Relaxed structures from a DFT study of MoCl5 adsorbed on hydroxylated monoclinic HfO2(-111), with 2.3 terminal OH and 2.3 bridging OH per nm²

They can include metastable forms and reference structures, such as a clean host or a free molecule. Learned potentials proposed many of the starting structures, and made any amorphous part.

A slab (Cl5H12Hf36MoO78, net moment 1 μB), relaxed in r2SCAN+rVV10 with the first 45 atoms held:
132
Lattice="11.8704 0 0 -4.9449 11.0328 0 0 0 32" pbc="T T F"
H 5.751 0.775 5.004
H 0.148 4.439 5
H 6.411 8.122 5.001
O 6.536 0.742 5.556
O 0.933 4.409 5.553
O 7.196 8.091 5.554
H 7.313 2.317 5.789
H 1.708 5.995 5.787
H -3.897 9.674 5.787
O 7.827 3.063 6.194
O 2.221 6.74 6.193
O -3.384 10.418 6.194
O 10.59 0.437 6.717
O 4.985 4.115 6.717
O -0.62 7.793 6.717
O 4.18 0.523 6.891
O -1.425 4.201 6.891
O 4.84 7.878 6.891
O 1.743 1.992 7.309
Hf 9.5 2.307 7.263
O 8.008 5.67 7.308
Hf 3.895 5.984 7.263
O 2.403 9.348 7.307
Hf -1.71 9.662 7.263
Hf 6.26 0.164 7.485
O 8.253 0.694 7.528
Hf 3.756 2.563 7.468
Hf 0.655 3.841 7.484
O 2.648 4.372 7.528
Hf -1.849 6.241 7.467
Hf 6.92 7.519 7.484
O -2.957 8.05 7.527
Hf 4.416 9.918 7.467
Hf 0.508 0.409 7.787
Hf 6.774 4.087 7.787
Hf 1.168 7.764 7.787
O 5.817 2.115 8.188
O 0.213 5.793 8.187
O 6.478 9.47 8.187
O -0.555 2.245 8.378
O 5.71 5.923 8.378
O 0.104 9.6 8.378
O 8.502 3.201 8.729
O 2.897 6.879 8.728
O -2.708 10.556 8.728
O 3.701 2.751 9.429
O -1.908 6.439 9.427
O 4.351 10.124 9.443
O 6.615 0.139 9.808
O 1.012 3.813 9.774
O 7.269 7.516 9.799
O 0.209 0.295 9.943
O 6.475 3.978 9.939
O 0.862 7.666 9.939
Hf 5.507 1.973 10.292
Hf -0.102 5.64 10.275
Hf 6.119 9.351 10.318
Hf -0.269 2.269 10.543
Hf 5.994 5.961 10.547
O 4.229 0.414 10.627
O -1.38 4.085 10.591
O 4.877 7.769 10.618
Hf 0.388 9.639 10.6
O 9.63 1.674 10.683
Hf 8.516 3.487 10.749
O 4.022 5.37 10.67
O -1.593 9.03 10.68
Hf -2.679 10.855 10.744
Hf 2.893 7.183 10.752
Hf 8.375 0.108 11.028
Hf 2.763 3.808 10.959
Hf -2.846 7.458 10.962
O 8.037 5.474 11.348
O 1.788 1.782 11.355
O 2.399 9.154 11.389
O 7.243 1.943 11.515
O 1.626 5.639 11.471
O -3.973 9.314 11.519
O 4.572 3.027 11.817
O -1.052 6.652 11.817
O 5.187 10.332 11.892
O -0.264 2.563 12.556
O 6.001 6.233 12.588
O 0.306 9.866 12.656
O 8.812 3.534 12.903
O 3.189 7.181 12.909
O 2.431 3.706 13.026
O -2.344 10.835 12.964
O -3.135 7.351 13.072
O 3.074 11.005 13.13
Hf 1.476 1.699 13.487
Hf 7.749 5.348 13.49
Hf 2.083 9.036 13.529
O 0.004 5.029 13.703
Hf -3.679 9.312 13.664
O 0.245 0.099 13.828
O 5.6 1.415 13.77
Hf 7.603 1.927 13.822
Hf 4.513 3.28 13.767
Hf 2 5.595 13.804
Hf -1.075 6.768 13.767
O 6.259 8.748 13.752
Hf 5.126 10.567 13.945
Hf -1.259 3.433 14.037
O 6.534 3.772 13.98
Hf 4.978 7.155 14.043
O 0.888 7.414 14.015
Hf -0.603 10.956 14.181
O 9.666 1.592 14.362
O 4.055 5.265 14.412
O 3.28 1.802 14.454
O -1.542 8.785 14.536
O -2.335 5.304 14.569
O 3.89 8.955 14.556
O 0.433 2.689 15.07
O 6.665 6.322 15.059
O 1.087 10.071 15.119
H 0.945 3.426 15.502
H -1.559 8.834 15.508
H 1.61 10.774 15.581
O 7.351 1.347 15.741
O 1.684 4.98 15.709
O -3.888 8.826 15.713
H 6.948 6.466 15.968
H 8.112 1.291 16.326
H 2.415 4.968 16.331
Cl 5.823 10.643 16.545
Cl -1.95 10.888 16.51
Mo -4.04 9.253 17.392
Cl 6.277 7.722 18.085
Cl -2.327 7.92 18.158
Cl -4.01 10.774 19.08
